Relaxed structures from a DFT study of SiCl4 adsorbed on bare β-Mo2N(001)

They can include metastable forms and reference structures, such as a clean host or a free molecule. Learned potentials proposed many of the starting structures, and made any amorphous part.

A slab (Cl4Mo64N32Si), relaxed in r2SCAN+rVV10 with the first 48 atoms held:
101
Lattice="12.0144 0 0 0 12.0144 0 0 0 27" pbc="T T F"
Mo 3.004 0 5
Mo 9.011 0 5
Mo 0 3.004 5
Mo 6.007 3.004 5
Mo 3.004 6.007 5
Mo 9.011 6.007 5
Mo 0 9.011 5
Mo 6.007 9.011 5
N 4.505 1.502 5.111
N 10.513 1.502 5.111
N 1.502 4.505 5.111
N 7.509 4.505 5.111
N 4.505 7.509 5.111
N 10.513 7.509 5.111
N 1.502 10.513 5.111
N 7.509 10.513 5.111
Mo 0 0 5.221
Mo 6.007 0 5.221
Mo 3.004 3.004 5.221
Mo 9.011 3.004 5.221
Mo 0 6.007 5.221
Mo 6.007 6.007 5.221
Mo 3.004 9.011 5.221
Mo 9.011 9.011 5.221
Mo 1.502 1.502 6.975
Mo 7.509 1.502 6.975
Mo 4.505 4.505 6.975
Mo 10.513 4.505 6.975
Mo 1.502 7.509 6.975
Mo 7.509 7.509 6.975
Mo 4.505 10.513 6.975
Mo 10.513 10.513 6.975
N 3.004 0 7.085
N 9.011 0 7.085
N 0 3.004 7.085
N 6.007 3.004 7.085
N 3.004 6.007 7.085
N 9.011 6.007 7.085
N 0 9.011 7.085
N 6.007 9.011 7.085
Mo 4.505 1.502 7.196
Mo 10.513 1.502 7.196
Mo 1.502 4.505 7.196
Mo 7.509 4.505 7.196
Mo 4.505 7.509 7.196
Mo 10.513 7.509 7.196
Mo 1.502 10.513 7.196
Mo 7.509 10.513 7.196
N 1.499 1.496 9.086
N 7.511 1.5 9.074
Mo 3.011 3.008 9.084
N 4.515 4.514 9.069
N 10.514 4.503 9.074
N 1.495 7.518 9.074
N 7.501 7.499 9.069
Mo 9.006 9.004 9.083
N 4.497 10.52 9.074
N 10.518 10.516 9.086
Mo 6.002 0.006 9.189
Mo 8.998 3.017 9.15
Mo 6.013 6.001 9.2
Mo 12.009 6.012 9.189
Mo 2.994 9.021 9.167
Mo 0.017 11.997 9.169
Mo 2.978 -0.001 9.325
Mo 9.047 0.004 9.312
Mo 6.003 2.993 9.305
Mo 12.011 2.968 9.312
Mo 2.993 6.002 9.299
Mo 9.021 6.012 9.305
Mo 0.001 9.037 9.325
Mo 6.012 9.022 9.299
Mo 4.508 1.514 10.944
Mo 1.515 4.509 10.944
Mo 10.501 7.506 10.944
Mo 7.505 10.5 10.943
Mo 10.551 1.464 10.962
Mo 7.524 4.49 10.964
Mo 4.501 7.514 10.952
Mo 1.464 10.551 10.99
Mo 7.506 1.502 11.059
Mo 4.532 4.544 11.061
Mo 10.513 4.509 11.059
Mo 1.518 7.472 11.059
Mo 7.471 7.482 11.06
Mo 4.543 10.497 11.059
Mo 1.416 1.426 11.164
N 2.991 2.997 11.176
N 9.018 9.024 11.175
Mo 10.588 10.599 11.164
N 9.04 2.975 11.328
N 2.996 9.019 11.309
N 6.009 0.005 11.377
N 6.013 6.002 11.386
N 12.01 6.005 11.377
N 11.93 0.085 12.016
Cl 1.753 1.527 13.647
Cl 10.487 10.261 13.646
Si 0.159 11.855 13.71
Cl 1.632 10.383 13.938
Cl 11.363 0.651 15.414

A slab (Cl4Mo64N32Si), relaxed in r2SCAN+rVV10 with the first 48 atoms held:
101
Lattice="12.0144 0 0 0 12.0144 0 0 0 27" pbc="T T F"
Mo 3.004 0 5
Mo 9.011 0 5
Mo 0 3.004 5
Mo 6.007 3.004 5
Mo 3.004 6.007 5
Mo 9.011 6.007 5
Mo 0 9.011 5
Mo 6.007 9.011 5
N 4.505 1.502 5.111
N 10.513 1.502 5.111
N 1.502 4.505 5.111
N 7.509 4.505 5.111
N 4.505 7.509 5.111
N 10.513 7.509 5.111
N 1.502 10.513 5.111
N 7.509 10.513 5.111
Mo 0 0 5.221
Mo 6.007 0 5.221
Mo 3.004 3.004 5.221
Mo 9.011 3.004 5.221
Mo 0 6.007 5.221
Mo 6.007 6.007 5.221
Mo 3.004 9.011 5.221
Mo 9.011 9.011 5.221
Mo 1.502 1.502 6.975
Mo 7.509 1.502 6.975
Mo 4.505 4.505 6.975
Mo 10.513 4.505 6.975
Mo 1.502 7.509 6.975
Mo 7.509 7.509 6.975
Mo 4.505 10.513 6.975
Mo 10.513 10.513 6.975
N 3.004 0 7.085
N 9.011 0 7.085
N 0 3.004 7.085
N 6.007 3.004 7.085
N 3.004 6.007 7.085
N 9.011 6.007 7.085
N 0 9.011 7.085
N 6.007 9.011 7.085
Mo 4.505 1.502 7.196
Mo 10.513 1.502 7.196
Mo 1.502 4.505 7.196
Mo 7.509 4.505 7.196
Mo 4.505 7.509 7.196
Mo 10.513 7.509 7.196
Mo 1.502 10.513 7.196
Mo 7.509 10.513 7.196
Mo 12.01 0.021 9.06
N 1.501 1.505 9.056
N 7.49 1.511 9.074
N 4.515 4.486 9.074
N 10.523 4.525 9.091
N 1.515 7.518 9.08
N 7.529 7.519 9.091
Mo 3.025 9.006 9.059
N 4.508 10.511 9.056
N 10.522 10.526 9.08
Mo 2.992 2.974 9.191
Mo 9.016 3.015 9.188
Mo 0.027 6.045 9.219
Mo 6.019 6.012 9.188
Mo 9.049 9.038 9.219
Mo 5.977 12.003 9.191
Mo 3.024 0.02 9.291
Mo 8.985 0.035 9.28
Mo 0.013 3.021 9.294
Mo 6.021 3.017 9.312
Mo 3.038 5.981 9.28
Mo 8.99 5.986 9.325
Mo 6.025 9.023 9.294
Mo 12.011 9.008 9.276
Mo 10.477 1.408 10.992
Mo 4.508 1.504 10.966
Mo 1.578 1.561 11.048
Mo 1.5 4.479 10.96
Mo 7.515 4.511 10.973
Mo 4.411 7.473 10.992
Mo 1.523 10.534 10.996
Mo 7.482 10.51 10.96
Mo 4.565 10.589 11.048
N 0.043 0.05 11.108
Mo 7.537 1.515 11.058
Mo 10.487 4.421 11.072
Mo 4.519 4.533 11.058
Mo 1.43 7.444 11.126
Mo 7.425 7.483 11.072
Mo 10.479 7.475 11.082
N 3.054 9.053 11.107
Mo 10.448 10.441 11.126
N 11.983 5.881 11.345
N 8.885 8.979 11.345
N 6.04 0.052 11.386
N 3.055 3.036 11.386
N 8.986 2.995 11.377
N 5.998 5.982 11.377
Si 0.006 9.017 12.415
Cl 9.842 0.006 13.069
Cl 3.007 6.836 13.069
Cl 1.348 10.358 13.626
Cl 10.735 7.73 13.738

A slab (Cl4Mo64N32Si), relaxed in r2SCAN+rVV10 with the first 48 atoms held:
101
Lattice="12.0144 0 0 0 12.0144 0 0 0 27" pbc="T T F"
Mo 3.004 0 5
Mo 9.011 0 5
Mo 0 3.004 5
Mo 6.007 3.004 5
Mo 3.004 6.007 5
Mo 9.011 6.007 5
Mo 0 9.011 5
Mo 6.007 9.011 5
N 4.505 1.502 5.111
N 10.513 1.502 5.111
N 1.502 4.505 5.111
N 7.509 4.505 5.111
N 4.505 7.509 5.111
N 10.513 7.509 5.111
N 1.502 10.513 5.111
N 7.509 10.513 5.111
Mo 0 0 5.221
Mo 6.007 0 5.221
Mo 3.004 3.004 5.221
Mo 9.011 3.004 5.221
Mo 0 6.007 5.221
Mo 6.007 6.007 5.221
Mo 3.004 9.011 5.221
Mo 9.011 9.011 5.221
Mo 1.502 1.502 6.975
Mo 7.509 1.502 6.975
Mo 4.505 4.505 6.975
Mo 10.513 4.505 6.975
Mo 1.502 7.509 6.975
Mo 7.509 7.509 6.975
Mo 4.505 10.513 6.975
Mo 10.513 10.513 6.975
N 3.004 0 7.085
N 9.011 0 7.085
N 0 3.004 7.085
N 6.007 3.004 7.085
N 3.004 6.007 7.085
N 9.011 6.007 7.085
N 0 9.011 7.085
N 6.007 9.011 7.085
Mo 4.505 1.502 7.196
Mo 10.513 1.502 7.196
Mo 1.502 4.505 7.196
Mo 7.509 4.505 7.196
Mo 4.505 7.509 7.196
Mo 10.513 7.509 7.196
Mo 1.502 10.513 7.196
Mo 7.509 10.513 7.196
N 1.492 1.521 9.074
N 7.5 1.483 9.091
N 4.507 4.503 9.056
N 10.533 4.496 9.074
Mo 6.012 5.987 9.059
N 1.499 7.51 9.056
N 7.5 7.496 9.08
Mo 2.983 9.016 9.059
N 4.493 10.504 9.08
N 10.493 10.503 9.091
Mo 3.015 3.034 9.19
Mo 9.006 2.993 9.188
Mo 0.03 6.019 9.19
Mo 8.972 8.983 9.22
Mo 5.981 11.976 9.22
Mo 12.003 12.01 9.188
Mo 2.969 0.025 9.28
Mo 9.032 0.021 9.325
Mo 5.995 2.986 9.294
Mo 12.001 2.99 9.312
Mo 2.983 5.987 9.29
Mo 9.036 5.972 9.28
Mo 6.011 9.014 9.276
Mo 11.997 8.998 9.294
Mo 4.508 1.529 10.96
Mo 10.506 1.496 10.973
Mo 4.429 4.445 11.048
Mo 1.5 4.504 10.966
Mo 7.544 4.6 10.992
Mo 1.442 7.432 11.048
Mo 4.484 7.488 10.995
Mo 10.539 7.511 10.96
Mo 1.596 10.548 10.992
Mo 1.488 1.473 11.058
Mo 7.534 1.584 11.072
Mo 10.484 4.492 11.058
N 5.965 5.957 11.107
Mo 7.573 7.58 11.126
N 2.954 8.968 11.107
Mo 7.543 10.546 11.082
Mo 10.597 10.538 11.072
Mo 4.577 10.577 11.126
N 6.038 0.125 11.345
N 9.136 9.042 11.345
N 0.009 0.025 11.377
N 2.952 2.971 11.386
N 9.035 3.012 11.377
N 11.981 5.955 11.385
Si 6 9.004 12.415
Cl 8.179 6.003 13.069
Cl 2.997 11.182 13.07
Cl 4.656 7.661 13.624
Cl 7.284 10.285 13.741

A slab (Cl4Mo64N32Si), relaxed in rev-vdW-DF2 with the first 48 atoms held:
101
Lattice="12.0456 0 0 0 12.0456 0 0 0 27.0702" pbc="T T F"
Mo 3.012 0 5.013
Mo 9.034 0 5.013
Mo 0 3.012 5.013
Mo 6.023 3.012 5.013
Mo 3.012 6.023 5.013
Mo 9.034 6.023 5.013
Mo 0 9.034 5.013
Mo 6.023 9.034 5.013
N 4.517 1.506 5.124
N 10.54 1.506 5.124
N 1.506 4.517 5.124
N 7.529 4.517 5.124
N 4.517 7.529 5.124
N 10.54 7.529 5.124
N 1.506 10.54 5.124
N 7.529 10.54 5.124
Mo 0 0 5.235
Mo 6.023 0 5.235
Mo 3.012 3.012 5.235
Mo 9.034 3.012 5.235
Mo 0 6.023 5.235
Mo 6.023 6.023 5.235
Mo 3.012 9.034 5.235
Mo 9.034 9.034 5.235
Mo 1.506 1.506 6.993
Mo 7.529 1.506 6.993
Mo 4.517 4.517 6.993
Mo 10.54 4.517 6.993
Mo 1.506 7.529 6.993
Mo 7.529 7.529 6.993
Mo 4.517 10.54 6.993
Mo 10.54 10.54 6.993
N 3.012 0 7.103
N 9.034 0 7.103
N 0 3.012 7.103
N 6.023 3.012 7.103
N 3.012 6.023 7.103
N 9.034 6.023 7.103
N 0 9.034 7.103
N 6.023 9.034 7.103
Mo 4.517 1.506 7.215
Mo 10.54 1.506 7.215
Mo 1.506 4.517 7.215
Mo 7.529 4.517 7.215
Mo 4.517 7.529 7.215
Mo 10.54 7.529 7.215
Mo 1.506 10.54 7.215
Mo 7.529 10.54 7.215
N 1.496 1.496 9.116
N 7.535 1.509 9.097
N 4.522 4.522 9.114
N 10.537 4.515 9.094
N 1.509 7.535 9.097
N 7.523 7.523 9.065
Mo 9.03 9.03 9.086
N 4.515 10.537 9.094
N 10.536 10.536 9.086
Mo 6.017 0.012 9.166
Mo 3.011 3.011 9.203
Mo 9.037 3.009 9.213
Mo 0.012 6.018 9.166
Mo 6.048 6.048 9.234
Mo 3.009 9.037 9.213
Mo 12.021 12.021 9.244
Mo 9.043 -0.001 9.34
Mo 6.033 3.029 9.324
Mo 12.033 2.997 9.326
Mo 3.029 6.033 9.324
Mo 9.031 6.03 9.339
Mo -0.001 9.043 9.34
Mo 6.03 9.03 9.339
Mo 2.997 12.033 9.326
Mo 4.503 1.522 10.993
Mo 10.544 1.512 11.016
Mo 1.523 4.503 10.993
Mo 7.518 4.506 11.013
Mo 4.507 7.518 11.013
Mo 10.549 7.464 11.002
Mo 1.512 10.544 11.016
Mo 7.464 10.549 11.001
Mo 1.524 1.524 11.108
Mo 7.529 1.543 11.088
Mo 4.517 4.517 11.105
Mo 10.555 4.505 11.089
Mo 1.543 7.53 11.088
N 9.059 9.059 11.126
Mo 4.505 10.555 11.089
Mo 7.527 7.527 11.162
Mo 10.573 10.572 11.162
N 5.992 0.056 11.291
N 0.056 5.992 11.29
N 0.034 0.034 11.414
N 3.021 3.021 11.403
N 9.045 3.021 11.397
N 6.017 6.017 11.408
N 3.021 9.045 11.397
Cl 10.386 7.01 13.472
Si 8.427 8.428 13.528
Cl 7.011 10.387 13.473
Cl 10.128 10.127 13.63
Cl 8.12 8.12 15.569

A slab (Cl4Mo64N32Si), relaxed in vdW-DF2 with the first 48 atoms held:
101
Lattice="12.3616 0 0 0 12.3616 0 0 0 27.7803" pbc="T T F"
Mo 3.091 0 5.144
Mo 9.271 0 5.144
Mo 0 3.091 5.144
Mo 6.181 3.091 5.144
Mo 3.091 6.181 5.144
Mo 9.271 6.181 5.144
Mo 0 9.271 5.144
Mo 6.181 9.271 5.144
N 4.635 1.545 5.259
N 10.817 1.545 5.259
N 1.545 4.635 5.259
N 7.726 4.635 5.259
N 4.635 7.726 5.259
N 10.817 7.726 5.259
N 1.545 10.817 5.259
N 7.726 10.817 5.259
Mo 0 0 5.372
Mo 6.181 0 5.372
Mo 3.091 3.091 5.372
Mo 9.271 3.091 5.372
Mo 0 6.181 5.372
Mo 6.181 6.181 5.372
Mo 3.091 9.271 5.372
Mo 9.271 9.271 5.372
Mo 1.545 1.545 7.177
Mo 7.726 1.545 7.177
Mo 4.635 4.635 7.177
Mo 10.817 4.635 7.177
Mo 1.545 7.726 7.177
Mo 7.726 7.726 7.177
Mo 4.635 10.817 7.177
Mo 10.817 10.817 7.177
N 3.091 0 7.29
N 9.271 0 7.29
N 0 3.091 7.29
N 6.181 3.091 7.29
N 3.091 6.181 7.29
N 9.271 6.181 7.29
N 0 9.271 7.29
N 6.181 9.271 7.29
Mo 4.635 1.545 7.404
Mo 10.817 1.545 7.404
Mo 1.545 4.635 7.404
Mo 7.726 4.635 7.404
Mo 4.635 7.726 7.404
Mo 10.817 7.726 7.404
Mo 1.545 10.817 7.404
Mo 7.726 10.817 7.404
N 7.723 7.723 9.282
Mo 9.269 9.27 9.328
N 10.795 10.795 9.336
N 1.537 1.537 9.359
N 7.733 1.536 9.365
N 4.64 4.64 9.369
N 10.812 4.64 9.359
N 1.536 7.733 9.365
N 4.64 10.812 9.36
Mo 12.336 12.336 9.439
Mo 3.095 3.094 9.45
Mo 9.275 3.084 9.47
Mo 6.202 6.202 9.454
Mo 12.357 6.192 9.473
Mo 3.084 9.274 9.47
Mo 6.193 12.357 9.473
Mo 3.102 0.003 9.611
Mo 0.003 3.102 9.611
Mo 6.18 3.077 9.617
Mo 3.078 6.18 9.617
Mo 9.272 6.193 9.624
Mo 6.193 9.272 9.624
Mo 12.344 9.287 9.643
Mo 9.287 12.344 9.643
Mo 4.64 1.543 11.316
Mo 10.824 1.595 11.304
Mo 1.542 4.639 11.316
Mo 7.723 4.589 11.309
Mo 4.59 7.724 11.309
Mo 1.594 10.823 11.304
Mo 7.729 1.547 11.413
Mo 1.606 1.606 11.399
Mo 4.617 4.618 11.411
Mo 10.827 4.65 11.404
Mo 7.619 7.62 11.426
Mo 1.546 7.73 11.413
Mo 10.747 7.723 11.355
N 9.283 9.282 11.421
Mo 7.723 10.746 11.354
Mo 4.65 10.827 11.404
Mo 10.978 10.979 11.502
N 0.118 0.117 11.615
N 6.173 0.017 11.684
N 3.113 3.112 11.719
N 9.28 3.1 11.714
N 6.117 6.118 11.683
N 0.018 6.173 11.685
N 3.1 9.279 11.714
Si 8.067 8.07 13.898
Cl 11.066 11.079 13.906
Cl 10.285 7.739 14.128
Cl 7.74 10.288 14.129
Cl 7.327 7.336 15.72

A slab (Cl4Mo64N32Si), relaxed in rev-vdW-DF2 with the first 48 atoms held:
101
Lattice="12.0456 0 0 0 12.0456 0 0 0 27.0702" pbc="T T F"
Mo 3.012 0 5.013
Mo 9.034 0 5.013
Mo 0 3.012 5.013
Mo 6.023 3.012 5.013
Mo 3.012 6.023 5.013
Mo 9.034 6.023 5.013
Mo 0 9.034 5.013
Mo 6.023 9.034 5.013
N 4.517 1.506 5.124
N 10.54 1.506 5.124
N 1.506 4.517 5.124
N 7.529 4.517 5.124
N 4.517 7.529 5.124
N 10.54 7.529 5.124
N 1.506 10.54 5.124
N 7.529 10.54 5.124
Mo 0 0 5.235
Mo 6.023 0 5.235
Mo 3.012 3.012 5.235
Mo 9.034 3.012 5.235
Mo 0 6.023 5.235
Mo 6.023 6.023 5.235
Mo 3.012 9.034 5.235
Mo 9.034 9.034 5.235
Mo 1.506 1.506 6.993
Mo 7.529 1.506 6.993
Mo 4.517 4.517 6.993
Mo 10.54 4.517 6.993
Mo 1.506 7.529 6.993
Mo 7.529 7.529 6.993
Mo 4.517 10.54 6.993
Mo 10.54 10.54 6.993
N 3.012 0 7.103
N 9.034 0 7.103
N 0 3.012 7.103
N 6.023 3.012 7.103
N 3.012 6.023 7.103
N 9.034 6.023 7.103
N 0 9.034 7.103
N 6.023 9.034 7.103
Mo 4.517 1.506 7.215
Mo 10.54 1.506 7.215
Mo 1.506 4.517 7.215
Mo 7.529 4.517 7.215
Mo 4.517 7.529 7.215
Mo 10.54 7.529 7.215
Mo 1.506 10.54 7.215
Mo 7.529 10.54 7.215
Mo 12.03 0.012 9.132
N 1.505 1.507 9.088
N 7.513 1.518 9.099
N 4.53 4.502 9.099
N 10.548 4.532 9.111
N 1.514 7.53 9.097
N 7.543 7.537 9.111
Mo 3.023 9.019 9.131
N 4.518 10.539 9.088
N 10.542 10.548 9.097
Mo 3.005 2.99 9.208
Mo 9.045 3.02 9.21
Mo 6.031 6.034 9.21
Mo 0.024 6.053 9.228
Mo 9.064 9.058 9.228
Mo 6.001 12.039 9.208
Mo 3.023 0.011 9.315
Mo 9.008 0.031 9.297
Mo 0.016 3.03 9.313
Mo 6.029 3.018 9.33
Mo 3.042 5.996 9.297
Mo 9.023 6.012 9.339
Mo 12.044 9.032 9.29
Mo 6.042 9.05 9.313
Mo 10.496 1.427 11.04
Mo 4.515 1.503 11.004
Mo 1.502 4.495 11.001
Mo 7.533 4.522 11.009
Mo 4.438 7.484 11.04
Mo 7.507 10.536 11.001
Mo 1.533 10.567 11.05
Mo 7.547 1.511 11.091
Mo 1.565 1.565 11.082
Mo 4.523 4.535 11.091
Mo 10.511 4.45 11.1
Mo 7.462 7.499 11.099
Mo 10.509 7.498 11.108
Mo 4.577 10.599 11.082
N 0.047 0.057 11.191
Mo 1.477 7.5 11.156
N 3.069 9.08 11.191
Mo 10.512 10.512 11.156
N 12.032 5.921 11.342
N 8.933 9.021 11.342
N 6.046 0.042 11.403
N 3.053 3.034 11.402
N 9.008 3.007 11.393
N 6.018 5.996 11.393
Si 0.008 9.041 12.471
Cl 9.815 0.013 13.089
Cl 3.022 6.801 13.089
Cl 10.7 7.687 13.738
Cl 1.394 10.427 13.669

A slab (Cl4Mo64N32Si), relaxed in vdW-DF2 with the first 48 atoms held:
101
Lattice="12.3616 0 0 0 12.3616 0 0 0 27.7803" pbc="T T F"
Mo 3.091 0 5.144
Mo 9.271 0 5.144
Mo 0 3.091 5.144
Mo 6.181 3.091 5.144
Mo 3.091 6.181 5.144
Mo 9.271 6.181 5.144
Mo 0 9.271 5.144
Mo 6.181 9.271 5.144
N 4.635 1.545 5.259
N 10.817 1.545 5.259
N 1.545 4.635 5.259
N 7.726 4.635 5.259
N 4.635 7.726 5.259
N 10.817 7.726 5.259
N 1.545 10.817 5.259
N 7.726 10.817 5.259
Mo 0 0 5.372
Mo 6.181 0 5.372
Mo 3.091 3.091 5.372
Mo 9.271 3.091 5.372
Mo 0 6.181 5.372
Mo 6.181 6.181 5.372
Mo 3.091 9.271 5.372
Mo 9.271 9.271 5.372
Mo 1.545 1.545 7.177
Mo 7.726 1.545 7.177
Mo 4.635 4.635 7.177
Mo 10.817 4.635 7.177
Mo 1.545 7.726 7.177
Mo 7.726 7.726 7.177
Mo 4.635 10.817 7.177
Mo 10.817 10.817 7.177
N 3.091 0 7.29
N 9.271 0 7.29
N 0 3.091 7.29
N 6.181 3.091 7.29
N 3.091 6.181 7.29
N 9.271 6.181 7.29
N 0 9.271 7.29
N 6.181 9.271 7.29
Mo 4.635 1.545 7.404
Mo 10.817 1.545 7.404
Mo 1.545 4.635 7.404
Mo 7.726 4.635 7.404
Mo 4.635 7.726 7.404
Mo 10.817 7.726 7.404
Mo 1.545 10.817 7.404
Mo 7.726 10.817 7.404
Mo 3.105 9.288 9.201
Mo 0.028 0.015 9.303
N 1.561 1.554 9.313
N 4.643 4.623 9.344
N 4.652 10.817 9.324
N 7.718 1.563 9.36
N 10.846 4.658 9.365
Mo 6.191 6.163 9.447
N 7.757 7.733 9.367
N 1.572 7.794 9.389
Mo 3.154 0.068 9.543
Mo 3.094 3.064 9.459
Mo 9.305 3.1 9.486
Mo 0.05 6.258 9.468
Mo 9.334 9.258 9.533
N 10.843 10.838 9.462
Mo 6.146 12.344 9.474
Mo 9.268 0.042 9.597
Mo 6.186 3.1 9.611
Mo 12.352 3.11 9.584
Mo 9.227 6.134 9.605
Mo 3.114 6.166 9.557
Mo 6.196 9.296 9.579
Mo 12.355 9.289 9.661
Mo 10.799 1.419 11.34
Mo 4.646 1.588 11.303
Mo 1.542 4.575 11.284
Mo 7.695 4.641 11.306
Mo 4.545 7.702 11.286
N 3.179 9.286 11.275
Mo 7.65 10.821 11.3
Mo 1.675 10.905 11.341
N 0.084 0.109 11.408
Mo 1.596 1.63 11.361
Mo 7.728 1.56 11.396
Mo 4.611 4.697 11.383
Mo 7.587 7.733 11.396
Mo 4.647 10.978 11.421
Mo 10.647 4.564 11.458
Mo 10.746 7.548 11.481
Mo 1.49 7.551 11.475
Mo 10.562 10.686 11.539
N 12.335 5.971 11.567
N 6.22 0.081 11.719
N 9.189 3.04 11.709
N 3.157 3.122 11.713
N 6.167 6.143 11.692
N 9.053 9.19 11.732
Si 0.018 9.29 12.472
Cl 10.008 5.988 13.549
Cl 3.135 7.083 13.452
Cl 3.206 11.443 13.496
Cl 10.106 12.352 13.492
